Relaxed crystal structures

LaHfO2N (P212121), relaxed in HSE06+D3:
{"group": "P2_12_12_1", "cell": {"a": 5.841, "b": 8.029, "c": 5.765}, "sites": [["La", "4a", 0.035, 0.2522, 0.2341], ["Hf", "4a", 0.0153, 0.001, 0.7499], ["O", "4a", 0.4729, 0.2516, 0.3515], ["N", "4a", 0.2826, 0.059, 0.9714], ["O", "4a", 0.2859, 0.4494, 0.96]]}

CaTaO2N (P212121), relaxed in HSE06+D3:
{"group": "P2_12_12_1", "cell": {"a": 5.613, "b": 7.738, "c": 5.491}, "sites": [["Ca", "4a", 0.0432, 0.2527, 0.2388], ["Ta", "4a", 0.015, 0.0003, 0.7398], ["O", "4a", 0.4752, 0.2512, 0.3416], ["N", "4a", 0.2842, 0.0473, 0.9685], ["O", "4a", 0.2906, 0.4531, 0.9485]]}

LaZrO2N (P212121), relaxed in HSE06+D3:
{"group": "P2_12_12_1", "cell": {"a": 5.861, "b": 8.071, "c": 5.773}, "sites": [["La", "4a", 0.0377, 0.2525, 0.2338], ["Zr", "4a", 0.0154, 0.0011, 0.7497], ["O", "4a", 0.4696, 0.252, 0.3547], ["N", "4a", 0.2847, 0.0602, 0.9701], ["O", "4a", 0.2886, 0.4471, 0.9567]]}

LaTiO2N (P212121), relaxed in HSE06+D3:
{"group": "P2_12_12_1", "cell": {"a": 5.55, "b": 7.685, "c": 5.558}, "sites": [["La", "4a", 0.0192, 0.2575, 0.2448], ["Ti", "4a", 0.0186, -0.0001, 0.7414], ["O", "4a", 0.4898, 0.2512, 0.3205], ["N", "4a", 0.2656, 0.0333, 0.992], ["O", "4a", 0.2705, 0.4582, 0.9683]]}

TiO2 (P42/mnm), relaxed in HSE06+D3:
{"group": "P4_2/mnm", "cell": {"a": 4.546, "c": 2.932}, "sites": [["Ti", "2a", 0, 0, 0], ["O", "4f", 0.3046, 0.3046, 0]]}

YTiO2N (P212121), relaxed in HSE06+D3:
{"group": "P2_12_12_1", "cell": {"a": 5.527, "b": 7.522, "c": 5.31}, "sites": [["Y", "4a", 0.0599, 0.2541, 0.2339], ["Ti", "4a", 0.0176, 0.0021, 0.7382], ["O", "4a", 0.4655, 0.2521, 0.3551], ["N", "4a", 0.2936, 0.0519, 0.9615], ["O", "4a", 0.2974, 0.4443, 0.9391]]}

SrGeOSe2 (P212121), relaxed in HSE06+D3:
{"group": "P2_12_12_1", "cell": {"a": 4.854, "b": 8.557, "c": 10.994}, "sites": [["Sr", "4a", 0.5346, 0.5605, 0.1957], ["Ge", "4a", 0.0746, 0.3355, 0.0502], ["O", "4a", 0.4447, 0.3107, 0.0507], ["Se", "4a", -0.0225, 0.296, 0.2515], ["Se", "4a", -0.0177, 0.5783, 0.9794]]}

SrGeOSe2 (P212121), relaxed in HSE06+D3:
{"group": "P2_12_12_1", "cell": {"a": 4.563, "b": 8.232, "c": 12.378}, "sites": [["Sr", "4a", 0.4392, 0.5647, 0.151], ["Ge", "4a", 0.2264, 0.1597, 0.0698], ["O", "4a", 0.48, 0.3206, 0.0412], ["Se", "4a", 0.0534, 0.258, 0.2315], ["Se", "4a", 0.933, 0.5887, 0.9625]]}

SrGeOTeSe (P212121), relaxed in HSE06+D3:
{"group": "P2_12_12_1", "cell": {"a": 4.54, "b": 8.527, "c": 12.417}, "sites": [["Sr", "4a", 0.4766, 0.5287, 0.1756], ["Ge", "4a", 0.1961, 0.161, 0.0688], ["O", "4a", 0.4581, 0.3164, 0.0446], ["Se", "4a", 0.0112, 0.2517, 0.2313], ["Te", "4a", 0.9541, 0.5963, 0.9595]]}

BaGeOTeSe (P212121), relaxed in HSE06+D3:
{"group": "P2_12_12_1", "cell": {"a": 4.708, "b": 8.749, "c": 12.686}, "sites": [["Ba", "4a", 0.4731, 0.5374, 0.1753], ["Ge", "4a", 0.1977, 0.1669, 0.067], ["O", "4a", 0.4569, 0.3136, 0.0405], ["Se", "4a", 0.0176, 0.2582, 0.2252], ["Te", "4a", 0.9382, 0.5883, 0.9565]]}

BaGeOTeS (P212121), relaxed in HSE06+D3:
{"group": "P2_12_12_1", "cell": {"a": 4.654, "b": 8.67, "c": 12.511}, "sites": [["Ba", "4a", 0.4586, 0.5368, 0.1804], ["Ge", "4a", 0.1963, 0.1647, 0.0677], ["O", "4a", 0.457, 0.3137, 0.042], ["S", "4a", 0.0304, 0.2473, 0.2204], ["Te", "4a", 0.9395, 0.5918, 0.9585]]}

SrGeOTeS (P212121), relaxed in HSE06+D3:
{"group": "P2_12_12_1", "cell": {"a": 4.504, "b": 8.478, "c": 12.152}, "sites": [["Sr", "4a", 0.4568, 0.5307, 0.1801], ["Ge", "4a", 0.1982, 0.1597, 0.0699], ["O", "4a", 0.462, 0.3164, 0.0465], ["S", "4a", 0.0282, 0.2406, 0.2277], ["Te", "4a", 0.9601, 0.5975, 0.959]]}

BaGeOTeSe (P212121), relaxed in HSE06+D3:
{"group": "P2_12_12_1", "cell": {"a": 4.777, "b": 8.622, "c": 13.086}, "sites": [["Ba", "4a", 0.4694, 0.5734, 0.1406], ["Ge", "4a", 0.2205, 0.1727, 0.0679], ["O", "4a", 0.4722, 0.3189, 0.0343], ["Te", "4a", 0.0202, 0.2879, 0.2296], ["Se", "4a", 0.9246, 0.5679, 0.9509]]}

AgTiO2F (I212121), relaxed in HSE06+D3:
{"group": "I2_12_12_1", "cell": {"a": 5.501, "b": 5.561, "c": 7.407}, "sites": [["Ag", "4a", 0.2388, 0, 0.25], ["Ti", "4b", 0.25, 0.4647, 0], ["O", "4a", 0.8125, 0, 0.25], ["O", "4c", 0, 0.25, 0.9602], ["F", "4c", 0, 0.25, 0.5309]]}

BaSiOTe2 (P212121), relaxed in HSE06+D3:
{"group": "P2_12_12_1", "cell": {"a": 4.718, "b": 8.953, "c": 12.871}, "sites": [["Ba", "4a", 0.4765, 0.5502, 0.1581], ["Si", "4a", 0.2192, 0.1815, 0.0599], ["O", "4a", 0.4714, 0.3044, 0.0307], ["Te", "4a", 0.0196, 0.2732, 0.2253], ["Te", "4a", 0.9361, 0.5673, 0.9487]]}

BaSiOTeSe (P212121), relaxed in HSE06+D3:
{"group": "P2_12_12_1", "cell": {"a": 4.633, "b": 8.754, "c": 12.446}, "sites": [["Ba", "4a", 0.4636, 0.5455, 0.1713], ["Si", "4a", 0.208, 0.1784, 0.0621], ["O", "4a", 0.4628, 0.3052, 0.0331], ["Se", "4a", 0.0325, 0.2597, 0.2193], ["Te", "4a", 0.9289, 0.5753, 0.9517]]}

SrSiOTeSe (P212121), relaxed in HSE06+D3:
{"group": "P2_12_12_1", "cell": {"a": 4.51, "b": 8.564, "c": 12.04}, "sites": [["Sr", "4a", 0.4631, 0.5332, 0.1737], ["Si", "4a", 0.2114, 0.1724, 0.0634], ["O", "4a", 0.4673, 0.3074, 0.0378], ["Se", "4a", 0.0318, 0.2497, 0.227], ["Te", "4a", 0.9411, 0.5836, 0.9575]]}

CaGeOTeS (P212121), relaxed in HSE06+D3:
{"group": "P2_12_12_1", "cell": {"a": 4.41, "b": 8.431, "c": 11.757}, "sites": [["Ca", "4a", 0.435, 0.5205, 0.1816], ["Ge", "4a", 0.2151, 0.1533, 0.0694], ["O", "4a", 0.4779, 0.3174, 0.0523], ["S", "4a", 0.0429, 0.2214, 0.2348], ["Te", "4a", 0.9911, 0.6004, 0.9585]]}

BaSiOTeSe (Pna21), relaxed in HSE06+D3:
{"group": "Pna2_1", "cell": {"a": 8.652, "b": 12.729, "c": 4.563}, "sites": [["Ba", "4a", 0.2927, 0.1723, 0.49], ["Si", "4a", 0.9267, 0.061, 0.2005], ["O", "4a", 0.0567, 0.0343, 0.4578], ["Se", "4a", 0.0085, 0.2137, 0.0115], ["Te", "4a", 0.3273, 0.9532, 0.9382]]}

BaSiOTeSe (P212121), relaxed in HSE06+D3:
{"group": "P2_12_12_1", "cell": {"a": 4.671, "b": 8.53, "c": 12.986}, "sites": [["Ba", "4a", 0.4663, 0.5771, 0.1396], ["Si", "4a", 0.2279, 0.1791, 0.0606], ["O", "4a", 0.4757, 0.3093, 0.0284], ["Te", "4a", 0.0289, 0.2845, 0.2222], ["Se", "4a", 0.9183, 0.5589, 0.9483]]}
